Relaxed structures: Fm-3m Na2O(110) on P42/mnm SnO2(100)

3 cells of Na2O(110) on 4 of SnO2(100), with [1-1-2] along [001]; the film is strained by +0.5% and −4.2% in the plane and +1.2% along its normal. The learned potential PET-MAD placed the film on the substrate, for up to three pairs of terminations. DFT then relaxed up to 6 Å on each side of the interface, with the rest of the substrate held and the rest of the film rigid, and the same atoms of each slab alone.

The interface (60 Na, 94 O and 32 Sn atoms), relaxed in r2SCAN+rVV10:
186
Lattice="6.4097 0 0 0 9.5039 0 0 0 51.2" pbc="T T F"
O 3.204 1.725 6.598
O 6.409 1.725 6.598
O 3.204 6.477 6.598
O 6.409 6.477 6.598
Sn 1.601 2.321 7.632
Sn 4.806 2.321 7.632
Sn 1.601 7.073 7.632
Sn 4.806 7.073 7.632
O 0 3.425 8.491
O 3.205 3.425 8.491
O 0 8.177 8.491
O 3.205 8.177 8.491
O 1.601 0.973 9.149
O 4.806 0.973 9.149
O 1.601 5.725 9.149
O 4.806 5.725 9.149
Sn 3.203 0.005 10.034
Sn 6.408 0.005 10.034
Sn 3.203 4.757 10.034
Sn 6.408 4.757 10.034
O 1.601 3.822 10.941
O 4.806 3.822 10.941
O 1.601 8.574 10.941
O 4.806 8.574 10.941
O 0 1.451 11.493
O 3.205 1.451 11.493
O 0 6.203 11.493
O 3.205 6.203 11.493
Sn 1.602 2.376 12.406
Sn 4.807 2.376 12.406
Sn 1.602 7.128 12.406
Sn 4.807 7.128 12.406
O 0 3.3 13.329
O 3.205 3.3 13.329
O 0 8.052 13.329
O 3.205 8.052 13.329
O 1.602 0.923 13.858
O 4.807 0.923 13.858
O 1.602 5.676 13.858
O 4.807 5.676 13.858
Sn 0 0 14.782
Sn 3.205 0 14.782
Sn 0 4.752 14.782
Sn 3.205 4.752 14.782
O 1.602 3.828 15.705
O 4.807 3.828 15.705
O 1.602 8.58 15.705
O 4.807 8.58 15.705
O 0 1.452 16.234
O 3.205 1.452 16.234
O 0 6.204 16.234
O 3.205 6.204 16.234
Sn 1.602 2.376 17.158
Sn 4.807 2.376 17.158
Sn 1.602 7.128 17.158
Sn 4.807 7.128 17.158
O 0 3.3 18.081
O 3.205 3.3 18.081
O 0 8.052 18.081
O 3.205 8.052 18.081
O 1.602 0.923 18.61
O 4.807 0.923 18.61
O 1.602 5.676 18.61
O 4.807 5.676 18.61
Sn 0 0 19.534
Sn 3.205 0 19.534
Sn 0 4.752 19.534
Sn 3.205 4.752 19.534
O 1.601 3.813 20.421
O 4.795 3.806 20.421
O 1.594 8.556 20.434
O 4.809 8.568 20.434
O 3.182 1.413 21.027
O 6.405 1.432 21.003
O 3.195 6.168 21.023
O 6.389 6.169 21.015
Sn 1.602 2.402 21.897
Sn 4.763 2.385 21.891
Sn 1.556 7.124 21.918
Sn 4.824 7.136 21.905
O 6.372 3.358 22.653
O 3.192 8.082 22.661
O 3.169 3.409 22.837
O 6.402 8.147 22.859
O 4.815 1.078 23.441
O 1.492 5.741 23.435
O 1.639 1.158 23.527
O 4.768 5.866 23.531
Sn 6.296 4.625 24.133
Sn 3.231 9.423 24.072
Sn 0.028 0.109 24.529
Sn 3.055 4.792 24.487
O 4.764 3.878 25.207
O 1.759 8.693 25.169
O 4.693 8.779 25.23
O 1.315 3.852 25.291
Na 4.933 6.758 25.745
Na 2.089 1.933 25.945
O 2.971 5.843 26.135
O 0.128 1.066 26.284
Na 5.85 2.999 26.858
Na 1.719 7.493 27.018
Na 1.162 5.033 27.346
Na 5.234 9.111 27.359
O 5.996 6.876 27.633
Na 4.124 5.594 28.024
O 6.309 3.684 29.037
Na 0.122 1.397 29.165
O 4.45 0.525 29.332
O 2.554 6.883 29.275
Na 2.418 9.137 29.322
Na 4.203 2.805 29.387
Na 4.702 7.667 29.413
Na 0.462 5.967 29.48
Na 1.285 2.988 31.043
O 1.261 0.526 31.123
Na 5.525 4.432 31.239
Na 3.372 5.908 31.155
Na 3.393 1.276 31.323
O 3.429 3.592 31.326
O 5.619 6.795 31.297
Na 1.352 7.649 31.258
Na 5.555 9.233 31.263
O 4.505 0.472 33.2
Na 0.249 1.273 33.202
Na 4.492 2.84 33.202
O 0.232 3.64 33.2
Na 2.385 4.441 33.202
Na 0.219 6.008 33.202
O 2.369 6.809 33.2
Na 4.522 7.609 33.202
Na 2.356 9.176 33.202
O 1.301 0.472 35.153
Na 3.454 1.273 35.155
Na 1.287 2.84 35.155
O 3.437 3.64 35.153
Na 5.59 4.441 35.155
Na 3.424 6.008 35.155
O 5.574 6.809 35.153
Na 1.317 7.609 35.155
Na 5.56 9.176 35.155
O 4.505 0.472 37.107
Na 0.249 1.273 37.109
Na 4.492 2.84 37.108
O 0.232 3.64 37.107
Na 2.385 4.441 37.109
Na 0.219 6.008 37.108
O 2.369 6.809 37.107
Na 4.522 7.609 37.109
Na 2.356 9.176 37.108
O 1.301 0.472 39.06
Na 3.454 1.273 39.062
Na 1.287 2.84 39.062
O 3.437 3.64 39.06
Na 5.59 4.441 39.062
Na 3.424 6.008 39.062
O 5.574 6.809 39.06
Na 1.317 7.609 39.062
Na 5.56 9.176 39.062
O 4.508 0.472 40.987
Na 0.252 1.274 41.005
Na 4.494 2.835 41.004
O 0.235 3.64 40.987
Na 2.389 4.442 41.005
Na 0.221 6.003 41.004
O 2.371 6.808 40.987
Na 4.525 7.61 41.005
Na 2.357 9.171 41.004
Na 3.452 1.271 42.935
Na 1.292 2.843 42.934
Na 5.589 4.439 42.935
Na 3.428 6.011 42.934
Na 1.316 7.607 42.935
Na 5.565 9.179 42.934
O 1.303 0.472 43.011
O 3.44 3.64 43.011
O 5.576 6.808 43.011
O 4.51 0.473 44.783
O 0.237 3.641 44.783
O 2.374 6.809 44.783
Na 0.194 1.342 44.935
Na 4.56 2.77 44.932
Na 2.331 4.51 44.935
Na 0.287 5.938 44.932
Na 4.468 7.678 44.935
Na 2.423 9.106 44.932

The strained slab of Fm-3m Na2O(110) alone (60 Na and 30 O atoms), relaxed in r2SCAN+rVV10:
90
Lattice="6.4097 0 0 0 9.5039 0 0 0 30.72" pbc="T T F"
Na 3.007 1.38 6.557
Na 0.959 2.804 6.565
Na 5.14 4.548 6.563
Na 3.095 5.973 6.566
Na 0.869 7.714 6.554
Na 5.234 9.141 6.574
O 0.912 0.509 6.713
O 3.046 3.678 6.712
O 5.184 6.846 6.712
O 4.115 0.509 8.485
O 6.249 3.676 8.485
O 1.978 6.844 8.484
Na 6.263 1.31 8.56
Na 4.102 2.877 8.559
Na 1.988 4.473 8.56
Na 6.241 6.047 8.558
Na 4.124 7.645 8.559
Na 1.968 9.213 8.561
O 0.908 0.509 10.505
Na 3.06 1.311 10.489
Na 0.89 2.873 10.489
O 3.042 3.677 10.505
Na 5.195 4.481 10.489
Na 3.031 6.04 10.489
O 5.18 6.844 10.504
Na 0.923 7.646 10.489
Na 5.166 9.209 10.489
O 4.109 0.509 12.431
Na 6.263 1.309 12.433
Na 4.096 2.876 12.433
O 6.246 3.677 12.431
Na 1.99 4.477 12.433
Na 6.233 6.044 12.433
O 1.973 6.845 12.431
Na 4.126 7.645 12.433
Na 1.96 9.212 12.433
O 0.905 0.509 14.384
Na 3.058 1.309 14.386
Na 0.891 2.876 14.386
O 3.041 3.677 14.384
Na 5.194 4.477 14.386
Na 3.028 6.044 14.386
O 5.178 6.845 14.384
Na 0.921 7.645 14.386
Na 5.164 9.212 14.386
O 4.109 0.509 16.338
Na 6.263 1.309 16.34
Na 4.096 2.876 16.339
O 6.246 3.677 16.338
Na 1.99 4.477 16.34
Na 6.233 6.044 16.339
O 1.973 6.845 16.338
Na 4.126 7.645 16.34
Na 1.96 9.212 16.339
O 0.905 0.509 18.291
Na 3.058 1.309 18.293
Na 0.891 2.876 18.293
O 3.041 3.677 18.291
Na 5.194 4.477 18.293
Na 3.028 6.044 18.293
O 5.178 6.845 18.291
Na 0.921 7.645 18.293
Na 5.164 9.212 18.293
O 4.112 0.509 20.219
Na 6.266 1.311 20.236
Na 4.098 2.872 20.235
O 6.248 3.677 20.219
Na 1.993 4.479 20.236
Na 6.234 6.04 20.235
O 1.975 6.845 20.219
Na 4.129 7.647 20.236
Na 1.961 9.208 20.235
O 0.907 0.508 22.242
Na 3.056 1.307 22.166
Na 0.896 2.88 22.165
O 3.044 3.676 22.242
Na 5.193 4.475 22.166
Na 3.032 6.047 22.165
O 5.18 6.844 22.242
Na 0.92 7.643 22.166
Na 5.169 9.215 22.165
O 4.114 0.51 24.014
O 6.251 3.678 24.014
O 1.978 6.846 24.014
Na 6.208 1.378 24.166
Na 4.164 2.807 24.163
Na 1.935 4.546 24.166
Na 6.3 5.974 24.163
Na 4.072 7.714 24.166
Na 2.027 9.143 24.163
